Relaxed structures: amorphous B49H30N21 at 2.272 g/cm³

A learned potential made each cell by melting and quenching, and DFT then relaxed it at 0 K.

A cell of the glass, at a fixed density (B63H38N27), relaxed in r2SCAN+rVV10:
128
Lattice="9.2915 0 0 0 9.2915 0 0 0 9.2915" pbc="T T T"
N 3.988 4.493 0.03
H 0.909 6.771 0.031
H 3.059 0.675 0.158
B 5.276 5.172 0.201
H 3.91 7.12 0.201
H 6.808 8.238 0.177
H 6.834 2.041 0.303
H 7.179 4.094 0.308
N 0.093 4.738 0.295
B 1.473 4.256 0.403
H 2.053 5.543 0.417
H 1.364 1.781 0.473
B 4.134 8.249 0.472
N 2.738 9.041 0.495
N 8.482 0.115 0.876
H 3.585 2.453 1.039
H 9.093 5.252 1.129
B 0.069 8.357 1.095
N 1.193 1.493 1.439
B 3.634 3.589 1.362
B 8.919 1.297 1.521
N 5.547 5.807 1.475
H 2.59 6.564 1.55
B 1.925 0.182 1.709
N 2.115 3.894 1.717
H 7.413 3.44 1.789
B 6.084 7.09 1.794
N 5.062 8.253 1.757
B 8.221 2.651 2.124
B 1.495 2.663 2.407
N 4.679 3.717 2.445
H 2.051 4.68 2.373
H 4.358 7.826 2.416
B 5.559 4.827 2.534
B 5.483 0.17 2.583
B 2.193 6.947 2.591
N 7.274 7.103 2.567
B 0.83 8.12 2.58
N 4.564 1.217 2.847
H 9.094 0.731 3.004
N 0.124 2.993 3.049
H 7.52 2.087 3.09
B 7.687 5.799 3.097
B 2.337 8.685 3.091
B 5.022 2.574 3.231
N 6.681 0.052 3.303
B 3.178 0.974 3.265
N 9.031 5.431 3.308
B 0.706 6.523 3.433
N 2.342 2.134 3.463
N 6.653 4.887 3.488
B 8.69 1.729 3.577
B 7.44 8.164 3.553
B 3.235 7.382 3.849
B 9.265 4.113 3.964
H 6.759 0.716 4.057
B 2.2 6.099 4.125
B 0.114 8.077 4.211
N 5.885 2.802 4.385
B 6.866 3.842 4.416
H 4.701 5.499 4.403
H 3.173 3.827 4.531
B 2.959 9.019 4.57
B 2.303 2.832 4.676
H 6.901 7.408 4.686
B 3.836 6.123 4.906
H 6.024 2.036 5.029
B 2.286 4.665 4.983
B 4.272 7.888 5.045
H 5.346 8.329 4.956
B 0.982 6.962 5.054
B 7.872 7.93 5.229
B 8.591 1.496 5.27
B 8.372 3.634 5.417
B 3.312 1.155 5.56
H 4.416 1.554 5.571
B 1.007 3.657 5.636
B 1.419 8.542 5.591
B 0.659 0.727 5.896
B 8.712 6.634 5.932
B 1.737 2.069 6.049
H 6.172 6.214 6.145
B 3.123 8.661 6.109
H 4.344 3.346 6.184
B 7.952 5.157 6.24
B 3.282 5.158 6.316
H 6.145 0.159 6.44
B 7.231 8.95 6.412
B 3.771 6.934 6.495
B 7.796 2.392 6.593
H 5.7 4.688 6.597
H 3.48 0.458 6.686
N 6.494 5.392 6.66
B 0.868 6.897 6.736
H 6.638 2.573 6.798
N 4.139 4.059 6.874
B 8.659 0.893 6.999
B 8.922 3.899 7.048
H 1.164 5.689 7.135
H 4.681 6.934 7.237
B 2.212 7.853 7.211
B 0.967 1.374 7.423
B 1.19 3.142 7.396
B 2.409 6.132 7.411
N 7.997 8.923 7.709
H 3.404 1.539 7.806
H 4.226 8.688 7.753
B 8.931 2.389 7.921
B 8.746 7.532 7.952
B 3.742 3.462 8.191
B 6.647 5.715 8.155
H 1.513 0.711 8.269
N 4.155 2.005 8.297
H 6.24 3.56 8.321
N 2.094 3.678 8.445
B 8.735 5.163 8.405
H 5.687 8.408 8.387
N 7.902 6.375 8.495
N 4.817 8.917 8.54
H 5.516 6.246 8.563
B 5.168 1.104 8.677
B 2.707 5.167 8.74
B 1.856 8.427 8.69
N 6.461 4.351 8.923
H 8.644 2.44 9.055
N 0.569 7.72 9.135
B 7.374 0.003 9.188
N 6.44 1.187 9.237

A cell of the glass, at a fixed density (B62H38N26), relaxed in r2SCAN+rVV10:
126
Lattice="9.2209 0 0 0 9.2209 0 0 0 9.2209" pbc="T T T"
N 1.946 6.483 0.013
N 2.765 4.058 0.069
H 5.601 6.268 0.073
H 7.575 6.509 0.135
B 7.981 0.859 0.22
N 8.104 2.36 0.229
N 7.621 7.504 0.209
B 1.707 1.442 0.344
B 6.643 4.567 0.304
B 3.383 1.25 0.49
H 9.074 6.111 0.473
H 2.861 6.426 0.482
B 2.373 9.096 0.498
N 5.34 3.981 0.655
H 5.636 0 0.847
B 9.114 4.903 0.837
H 0.996 1.767 1.204
B 0.897 6.388 1.209
B 8.357 8.03 1.311
N 7.71 4.567 1.397
H 4.346 7.14 1.489
H 2.327 8.577 1.545
N 8.049 0.237 1.579
B 7.904 2.985 1.612
B 2.207 4.056 1.664
B 5.414 2.894 1.767
B 4.224 1.597 1.853
H 1.84 2.986 1.913
N 0.984 4.987 1.921
N 0.279 7.485 1.895
B 5.456 0.121 2.002
H 8.922 0.597 1.993
H 5.449 5.255 2.345
H 3.863 5.156 2.406
B 4.607 7.887 2.403
H 6.963 7.289 2.541
B 6.964 0.508 2.651
H 0.266 1.715 2.734
N 3.289 4.378 2.736
B 3.94 0.273 2.834
B 6.866 2.312 2.766
B 7.362 5.071 2.8
H 1.025 0.1 2.982
B 4.079 3.049 2.96
B 8.654 2.457 3.114
B 6.271 8.119 3.111
N 5.942 4.959 3.192
H 2.226 6.564 3.183
B 0.85 8.15 3.157
B 3.217 1.686 3.388
H 2.037 1.752 3.419
B 5.736 3.458 3.38
B 0.517 4.864 3.429
N 2.133 7.46 3.64
H 0.022 3.315 3.716
B 3.484 8.066 3.687
N 8.359 5.29 3.762
H 8.413 7.103 3.945
B 5.018 7.237 3.938
B 7.556 1.435 4.049
H 4.756 3.126 4.138
B 7.568 8.979 4.136
B 2.904 4.743 4.216
N 8.783 8.024 4.165
B 5.286 5.676 4.44
B 3.808 0.462 4.549
N 1.485 4.831 4.51
H 4.978 1.069 4.774
B 6.584 2.736 4.808
H 1.175 8.971 4.836
H 7.457 3.596 4.996
B 6.215 8.247 4.989
N 3.965 5.073 5.086
H 9.09 7.968 5.132
B 7.895 5.177 5.158
B 4.39 8.084 5.22
H 1.03 2.473 5.445
H 2.705 7.109 5.439
B 6.927 0.694 5.519
N 6.478 5.635 5.514
B 5.215 0.288 5.772
H 5.847 2.844 5.772
B 1.44 -0.001 5.908
B 2.865 0.802 5.867
B 1.092 5.029 5.924
B 6.487 7.057 6.07
B 1.449 1.675 6.223
H 8.556 2.782 6.212
H 6.242 4.955 6.235
N 3.448 7.274 6.164
N 8.85 5.118 6.264
H 3.488 3.08 6.374
B 3.5 5.631 6.48
B 7.919 0.964 6.904
N 2.103 5.176 6.924
B 2.795 8.413 6.933
B 0.35 0.62 6.998
B 4.087 0.571 7.005
B 3.072 2.146 6.973
N 8.101 2.567 7.097
H 7.203 3.054 7.065
H 0.295 7.331 7.115
H 4.913 4.292 7.156
B 1.018 8.266 7.266
N 6.312 7.194 7.449
B 8.419 4.951 7.655
N 4.566 5.107 7.69
B 1.214 1.935 7.965
B 5.865 5.95 8.144
H 6.23 0.79 8.21
N 7.064 4.925 8.203
N 7.172 0.374 8.256
B 4.179 1.627 8.261
B 9.096 2.889 8.282
B 6.987 8.106 8.33
H 5.254 2.141 8.374
B 1.783 5.019 8.373
B 0.939 0.187 8.621
N 0.254 4.448 8.617
B 2.049 7.934 8.563
B 3.71 9.009 8.582
B 2.739 2.528 8.748
H 4.566 8.252 8.888
H 7.199 2.588 9.013
B 4.212 4.351 9.015
H 9.083 0.089 9.157

A cell of the glass, at a fixed density (B61H38N27), relaxed in r2SCAN+rVV10:
126
Lattice="9.2301 0 0 0 9.2301 0 0 0 9.2301" pbc="T T T"
B 3.072 3.25 0.147
B 5.924 0.73 0.159
B 1.421 6.436 0.193
H 7.339 7.759 0.168
H 5.499 1.86 0.255
B 3.068 6.914 0.415
B 6.101 7.444 0.488
B 8.121 8.8 0.475
B 0.879 4.95 0.602
B 1.914 8.67 0.581
B 8.93 6.078 0.839
B 0.424 7.82 0.813
B 3.622 8.449 0.987
B 4.108 5.692 1.052
B 2.837 0.802 1.183
H 8.009 3.824 1.157
B 1.822 3.732 1.266
H 6.539 5.065 1.348
B 5.927 6.062 1.372
B 5.321 8.727 1.39
H 5.919 0.642 1.513
B 3.549 4.131 1.498
B 2.346 5.547 1.474
B 1.335 1.235 1.78
N 1.083 2.609 1.879
H 6.549 2.912 2.059
B 8.586 8.753 2.095
H 3.372 1.153 2.207
B 7.667 3.513 2.236
B 8.973 7.034 2.229
H 4.179 3.6 2.361
B 6.019 7.506 2.404
H 7.06 1.012 2.507
H 2.154 6.17 2.513
B 4.775 6.341 2.492
N 0.231 0.682 2.635
B 4.329 7.946 2.622
B 9.091 2.362 2.704
B 7.196 2.082 2.945
B 7.568 7.604 3.047
H 4.758 5.404 3.241
H 7.402 5.43 3.167
B 0.908 6.456 3.209
N 7.617 4.473 3.461
H 1.729 7.474 3.721
B 0.626 0.515 4.022
N 3.754 8.482 4.006
B 3.355 0.715 4.071
N 0.216 2.928 4.139
N 0.863 5.341 4.117
B 8.987 4.398 4.186
N 1.959 1.153 4.299
N 4.379 1.737 4.268
N 6.782 2.346 4.315
B 1.666 2.585 4.251
B 7.614 8.734 4.323
B 5.783 1.344 4.436
B 4.039 3.161 4.379
N 2.657 3.571 4.41
B 5.205 8.069 4.363
B 2.215 4.972 4.502
B 6.658 3.81 4.621
B 4.561 5.678 4.588
N 7.741 7.23 4.648
B 2.763 7.442 4.62
H 8.878 2.396 4.807
N 5.043 4.183 4.807
N 3.134 6.002 4.762
N 6.196 9.173 4.76
N 8.836 0.18 4.917
H 8.694 6.96 4.856
N 5.4 6.761 4.982
H 8.693 4.682 5.5
H 1.983 9.133 5.524
B 6.662 6.794 5.637
H 1.095 7.877 5.771
N 2.063 8.166 5.815
H 2.323 1.478 5.994
B 7.566 4.423 6.01
H 7.31 5.647 6.225
H 0.912 3.561 6.333
B 5.353 3.957 6.275
B 8.546 9.212 6.327
H 9.132 1.907 6.362
B 6.164 9.06 6.449
H 7.219 1.596 6.588
N 4.795 0.255 6.718
B 4.335 1.533 6.679
N 2.832 1.793 6.821
N 5.227 2.674 6.838
H 2.73 2.815 6.777
H 3.225 4.307 6.802
H 0.11 7.252 6.906
N 6.429 7.557 6.936
N 7.374 0.67 6.98
B 0.178 2.879 6.984
H 5.583 4.892 6.952
H 2.044 7 7.221
N 8.941 8.144 7.16
N 8.089 3.739 7.3
H 0.504 5.452 7.262
B 2.518 8.217 7.339
H 7.303 7.585 7.461
B 4.126 8.423 7.513
H 5.528 2.653 7.814
H 7.396 3.152 7.765
B 3.005 4.629 7.922
B 5.206 7.217 7.895
H 8.32 4.453 8.004
B 2.085 1.394 8.136
B 1.312 5.273 8.125
B 2.546 6.405 8.129
N 0.927 2.47 8.255
N 1.622 9.144 8.315
B 4.184 5.993 8.514
B 0.105 8.683 8.484
B 7.521 0.808 8.628
B 1.544 3.754 8.781
H 4.078 1.444 8.938
H 7.885 1.92 8.888
H 0.237 2.119 8.927
H 5.457 3.92 9.026
B 4.956 8.588 9.046
N 3.129 1.746 9.21
B 4.373 4.379 9.175
H 8.112 6.043 9.183

A cell of the glass, at a fixed density (B63H38N27), relaxed in r2SCAN+rVV10:
128
Lattice="9.2915 0 0 0 9.2915 0 0 0 9.2915" pbc="T T T"
B 3.773 2.423 0.003
H 1.298 5.435 0.037
N 0.731 4.639 0.385
N 5.223 2.242 0.51
H 2.261 7.545 0.631
N 1.253 7.512 0.725
N 2.566 2.912 0.946
H 8.826 9.129 1.043
H 7.749 6.659 1.234
H 2.493 0.221 1.265
H 7.591 0.836 1.303
B 0.038 1.955 1.316
H 3.755 8.213 1.258
H 2.926 3.743 1.428
H 4.262 4.896 1.384
H 6.633 8.061 1.379
N 8.554 0.641 1.597
H 8.555 2.842 1.574
B 0.375 5.155 1.811
H 6.189 5.178 1.785
B 5.705 2.093 1.919
B 1.816 2.032 1.977
B 0.87 6.868 1.982
H 6.874 2.176 2.108
B 8.502 6.453 2.103
N 2.236 0.597 2.177
B 5.081 5.147 2.214
B 5.994 8.159 2.337
B 4.269 8.32 2.297
H 2.793 5.131 2.417
H 1.437 0.033 2.518
H 7.468 4.172 2.586
B 5.269 0.514 2.709
B 1.739 5.513 2.753
H 3.592 2.571 2.949
B 8.265 4.963 2.913
B 5.041 6.806 2.897
B 0.545 2.586 2.965
B 8.463 0.148 3.124
B 3.401 0.233 3.136
H 1.916 2.477 3.161
B 5.518 3.627 3.182
B 9.207 7.758 3.236
B 4.653 2.141 3.257
B 0.503 4.297 3.354
B 1.655 7.058 3.567
B 6.719 9.147 3.581
B 7.947 6.552 3.747
N 9.112 1.521 3.82
B 6.427 7.394 3.825
B 3.288 7.781 3.772
B 4.637 4.96 3.897
H 8.273 2.02 4.146
B 1.323 5.565 4.429
B 5.635 0.947 4.469
B 5.822 2.614 4.557
B 8.747 5.139 4.587
B 4.859 6.949 4.574
B 0.147 6.801 4.728
B 2.982 0.068 4.805
B 3.889 1.501 4.797
B 6.067 4.145 4.902
B 1.15 3.743 4.963
B 0.687 1.259 5.083
N 1.588 0.148 5.217
B 3.545 4.317 5.213
H 1.134 8.542 5.178
B 5.992 8.498 5.185
N 2.124 4.765 5.415
B 4.855 5.507 5.421
B 3.913 7.994 5.424
B 4.54 0.237 5.678
H 8.95 0.447 5.696
N 1.137 2.531 5.654
N 3.635 2.756 5.697
B 7.687 4.343 5.699
H 7.354 1.492 5.751
H 0.125 7.287 5.823
H 6.674 6.347 5.925
B 6.356 5.258 6.233
H 7.608 7.709 6.226
N 7.036 8.547 6.22
B 7.905 0.451 6.337
H 3.246 7.537 6.256
B 5.021 3.095 6.361
B 2.336 2.504 6.625
H 4.493 0.476 6.819
N 8.058 3.397 6.848
B 4.749 4.732 6.824
H 9.066 3.246 6.859
H 0.532 4.826 6.854
B 7.342 2.07 7.011
B 1.697 4.915 6.952
H 1.31 0 7.225
H 2.439 1.471 7.151
H 5.516 1.332 7.326
N 5.901 2.277 7.315
H 1.629 7.014 7.278
H 9.039 6.042 7.426
N 2.133 6.184 7.557
N 8.068 1.002 7.703
N 2.225 3.689 7.728
B 7.467 4.601 7.681
N 8.303 5.755 8.05
B 3.395 6.435 8.088
N 1.557 8.899 8.135
B 3.64 3.792 8.211
N 4.244 5.201 8.263
N 3.896 7.754 8.442
B 3.033 8.965 8.435
B 7.458 9.204 8.423
H 9.091 1.955 8.488
N 6.175 6.728 8.748
B 7.639 6.857 8.652
B 5.341 7.881 8.671
N 8.377 8.108 8.732
N 6.54 4.284 8.797
B 5.658 5.39 8.75
N 6.011 9.168 8.81
H 1.165 1.321 8.9
B 6.271 2.856 8.894
B 0.589 8.146 8.909
N 3.667 0.859 8.953
H 9.173 4.845 9.081
B 5.072 0.851 9.232
N 0.587 2.142 9.171
H 7.286 2.312 9.208
B 1.484 3.376 9.153

A cell of the glass, at a fixed density (B62H39N27), relaxed in r2SCAN+rVV10:
128
Lattice="9.2637 0 0 0 9.2637 0 0 0 9.2637" pbc="T T T"
H 7.233 1.479 0.088
H 9.173 9.006 0.135
B 5.042 0.564 0.174
B 2.731 6.508 0.186
B 3.358 0.824 0.383
H 7.563 4.188 0.438
B 3.377 4.981 0.619
B 4.39 6.394 0.585
B 4.489 2.141 0.748
B 6.455 4.253 0.882
H 2.148 7.159 0.951
N 0.165 2.241 1.196
H 8.498 2.657 1.199
H 6.791 9.126 1.177
B 0.466 5.056 1.316
B 8.641 6.506 1.31
H 2.916 0.352 1.379
H 0.703 6.375 1.421
N 5.784 9.216 1.351
H 1.022 0.128 1.529
H 5.457 8.248 1.523
H 8.485 5.13 1.592
H 2.247 2.451 1.725
B 0.114 0.842 1.804
B 2.76 4.416 1.997
B 6.116 3.196 2.103
B 1.206 2.78 2.25
B 4.885 6.45 2.196
N 4.906 2.282 2.271
N 1.265 4.366 2.307
H 1.837 7.738 2.32
B 6.062 5.049 2.448
N 7.943 7.179 2.407
N 8.33 0.397 2.595
B 5.502 0.824 2.619
H 4.825 5.023 2.562
B 6.618 6.701 2.728
H 8.129 3.131 2.765
N 7.225 2.73 3.019
B 7.301 1.25 3.218
B 3.719 2.781 3.232
N 3.315 4.158 3.292
N 3.824 6.816 3.269
B 2.332 7.333 3.318
B 8.274 8.332 3.376
N 4.672 0.006 3.568
B 1.862 4.72 3.736
B 4.832 7.794 3.666
N 6.677 4.793 3.838
B 3.309 0.463 3.889
N 2.935 1.796 3.864
B 1.42 2.226 3.883
H 3.842 6.063 3.957
N 1.611 6.186 4.001
N 2.397 8.63 4.242
B 6.1 0.48 4.303
B 6.188 7.387 4.299
H 7.609 1.269 4.405
B 7.044 3.496 4.358
N 7.024 8.558 4.494
N 0.631 1.233 4.632
B 6.767 5.954 4.571
N 9.238 7.999 4.641
N 1.276 3.671 4.662
B 0.471 6.563 4.707
B 1.095 9.074 4.95
H 2.878 8.227 5.06
H 5.83 1.202 5.187
H 6.077 3.244 5.246
B 9.254 4.16 5.21
B 8.71 1.585 5.281
H 4.429 4.755 5.302
N 8.218 3.114 5.412
N 8.992 5.525 5.433
H 4.471 2.568 5.471
H 1.91 3.581 5.459
B 8.101 8.475 5.643
H 2.869 7.036 5.687
H 3.844 9.261 5.937
B 7.681 5.97 6.006
H 1.335 8.943 6.127
H 1.824 1.91 6.208
H 5.364 7.511 6.236
N 8.287 0.584 6.279
B 6.975 3.383 6.298
H 1.522 4.955 6.358
B 4.242 5.141 6.404
B 4.308 2.347 6.611
B 3.261 6.532 6.649
N 7.784 7.373 6.738
B 3.795 0.659 6.901
N 7.045 4.848 6.884
B 4.875 6.706 6.945
H 6.785 7.585 6.912
B 2.668 1.949 7.018
B 2.447 5.048 7.037
H 6.166 0.026 7.108
H 0.372 2.548 7.117
B 5.951 2.537 7.429
B 5.661 5.272 7.423
B 8.75 0.737 7.579
B 3.091 3.497 7.579
B 4.749 3.759 7.636
H 1.145 7.157 7.57
B 5.403 0.725 7.659
H 7.646 4.695 7.704
B 2.124 6.553 7.866
N 9.169 2.214 7.964
H 8.255 2.681 7.994
H 1.571 0 8.124
B 8.356 7.595 8.145
B 2.529 0.665 8.157
B 3.817 7.35 8.264
B 3.968 9.031 8.359
H 0.061 4.776 8.539
B 5.438 6.597 8.542
N 8.714 8.919 8.5
B 2.079 5.058 8.72
B 2.442 2.278 8.78
H 6.298 7.341 8.827
B 6.178 1.698 8.869
H 7.562 5.919 8.985
B 5.513 3.237 9.117
B 3.807 3.534 9.119
N 8.327 6.567 9.129
B 0.833 2.714 9.154
N 0.751 4.411 9.197
B 5.248 5.025 9.214
